Relaxed structures from a DFT study of NH2 adsorbed on Co/Si-terminated CoSi2(110)

They can include metastable forms and reference structures, such as a clean host or a free molecule. Learned potentials proposed many of the starting structures, and made any amorphous part.

A slab (Co30H2NSi60), relaxed in rev-vdW-DF2 with the first 54 atoms held:
93
Lattice="11.3475 0 0 -3.7825 10.6985 0 0 0 22.5" pbc="T T F"
Co 0 0 6
Si 6.935 0.446 6
Si 9.456 1.337 6
Co 5.043 1.783 6
Si 0.63 2.229 6
Si 3.152 3.12 6
Co -1.261 3.566 6
Si 5.674 4.012 6
Si 8.195 4.904 6
Co 3.783 5.349 6
Si -0.63 5.795 6
Si 1.891 6.687 6
Co -2.522 7.132 6
Si 4.413 7.578 6
Si 6.935 8.47 6
Co 2.522 8.915 6
Si -1.891 9.361 6
Si 0.63 10.253 6
Si 1.261 0.446 7.891
Co 8.195 0.892 7.891
Si 3.783 1.337 7.891
Si 6.304 2.229 7.891
Co 1.891 2.675 7.891
Si 8.826 3.12 7.891
Si 0 4.012 7.891
Co 6.935 4.458 7.891
Si 2.522 4.904 7.891
Si 5.043 5.795 7.891
Co 0.63 6.241 7.891
Si 7.565 6.687 7.891
Si -1.261 7.578 7.891
Co 5.674 8.024 7.891
Si 1.261 8.47 7.891
Si 3.782 9.361 7.891
Co -0.63 9.807 7.891
Si 6.304 10.253 7.891
Co 0 0 9.783
Si 6.935 0.446 9.783
Si 9.456 1.337 9.783
Co 5.043 1.783 9.783
Si 0.63 2.229 9.783
Si 3.152 3.12 9.783
Co -1.261 3.566 9.783
Si 5.674 4.012 9.783
Si 8.195 4.904 9.783
Co 3.783 5.349 9.783
Si -0.63 5.795 9.783
Si 1.891 6.687 9.783
Co -2.522 7.132 9.783
Si 4.413 7.578 9.783
Si 6.935 8.47 9.783
Co 2.522 8.915 9.783
Si -1.891 9.361 9.783
Si 0.63 10.253 9.783
Co 1.884 2.677 11.616
Co 6.94 4.458 11.625
Co 0.622 6.235 11.613
Co -0.612 9.833 11.634
Si 1.264 0.448 11.684
Si 3.807 1.37 11.738
Si 6.269 2.244 11.711
Si 8.834 3.144 11.698
Si -0.009 4.009 11.699
Si 2.528 4.909 11.696
Si 5.027 5.791 11.687
Si 7.598 6.68 11.707
Si -1.261 7.594 11.688
Co 5.692 8.009 11.662
Si 1.245 8.461 11.666
Si 3.795 9.32 11.655
Si 6.312 10.247 11.681
Co 8.157 0.892 11.762
Si 9.592 1.376 13.446
Si 6.882 0.338 13.539
Si 3.094 3.111 13.53
Si 5.701 4.132 13.521
Si -0.576 5.819 13.54
Si 1.862 6.659 13.541
Si 4.358 7.578 13.512
Si 6.982 8.482 13.499
Co 2.483 8.89 13.506
Si 0.684 2.256 13.565
Co -1.247 3.591 13.578
Si 8.175 4.895 13.563
Co 3.776 5.343 13.575
Co -2.487 7.131 13.571
Si -1.828 9.368 13.558
Si 0.601 10.264 13.573
Co -3.745 10.696 13.551
Co 5.029 1.91 13.665
N 6.531 1.404 14.953
H 7.19 2.154 15.187
H 6.205 0.94 15.805

A slab (Co30H2NSi60), relaxed in rev-vdW-DF2 with the first 54 atoms held:
93
Lattice="11.3475 0 0 -3.7825 10.6985 0 0 0 22.5" pbc="T T F"
Co 0 0 6
Si 6.935 0.446 6
Si 9.456 1.337 6
Co 5.043 1.783 6
Si 0.63 2.229 6
Si 3.152 3.12 6
Co -1.261 3.566 6
Si 5.674 4.012 6
Si 8.195 4.904 6
Co 3.783 5.349 6
Si -0.63 5.795 6
Si 1.891 6.687 6
Co -2.522 7.132 6
Si 4.413 7.578 6
Si 6.935 8.47 6
Co 2.522 8.915 6
Si -1.891 9.361 6
Si 0.63 10.253 6
Si 1.261 0.446 7.891
Co 8.195 0.892 7.891
Si 3.783 1.337 7.891
Si 6.304 2.229 7.891
Co 1.891 2.675 7.891
Si 8.826 3.12 7.891
Si 0 4.012 7.891
Co 6.935 4.458 7.891
Si 2.522 4.904 7.891
Si 5.043 5.795 7.891
Co 0.63 6.241 7.891
Si 7.565 6.687 7.891
Si -1.261 7.578 7.891
Co 5.674 8.024 7.891
Si 1.261 8.47 7.891
Si 3.782 9.361 7.891
Co -0.63 9.807 7.891
Si 6.304 10.253 7.891
Co 0 0 9.783
Si 6.935 0.446 9.783
Si 9.456 1.337 9.783
Co 5.043 1.783 9.783
Si 0.63 2.229 9.783
Si 3.152 3.12 9.783
Co -1.261 3.566 9.783
Si 5.674 4.012 9.783
Si 8.195 4.904 9.783
Co 3.783 5.349 9.783
Si -0.63 5.795 9.783
Si 1.891 6.687 9.783
Co -2.522 7.132 9.783
Si 4.413 7.578 9.783
Si 6.935 8.47 9.783
Co 2.522 8.915 9.783
Si -1.891 9.361 9.783
Si 0.63 10.253 9.783
Co 8.196 0.892 11.636
Co 1.894 2.668 11.633
Co 6.942 4.451 11.64
Co 5.666 8.03 11.639
Co -0.633 9.813 11.633
Si 1.251 0.442 11.705
Si 3.793 1.341 11.705
Si 6.292 2.223 11.697
Si 8.826 3.121 11.677
Si 0.006 4.004 11.699
Si 2.526 4.891 11.703
Si 5.049 5.801 11.678
Co 0.63 6.241 11.673
Si 7.559 6.681 11.678
Si -1.266 7.59 11.703
Si 1.255 8.479 11.7
Si 3.783 9.361 11.677
Si 6.317 10.257 11.697
Si 6.942 0.469 13.533
Si 9.45 1.314 13.532
Si 0.641 2.247 13.544
Si 3.135 3.125 13.543
Co 10.057 3.533 13.531
Si 5.701 4.002 13.533
Co 3.832 5.343 13.533
Si -0.695 5.774 13.506
Si 1.956 6.709 13.505
Co 8.775 7.139 13.534
Si 6.906 8.479 13.534
Co 2.552 8.95 13.532
Si -1.872 9.357 13.544
Si 0.618 10.233 13.545
Co 5.043 1.784 13.578
Si 8.189 4.898 13.582
Si 4.419 7.584 13.582
Co -3.781 10.696 13.578
N 0.631 6.241 14.833
H 0.909 5.45 15.43
H 0.354 7.029 15.433
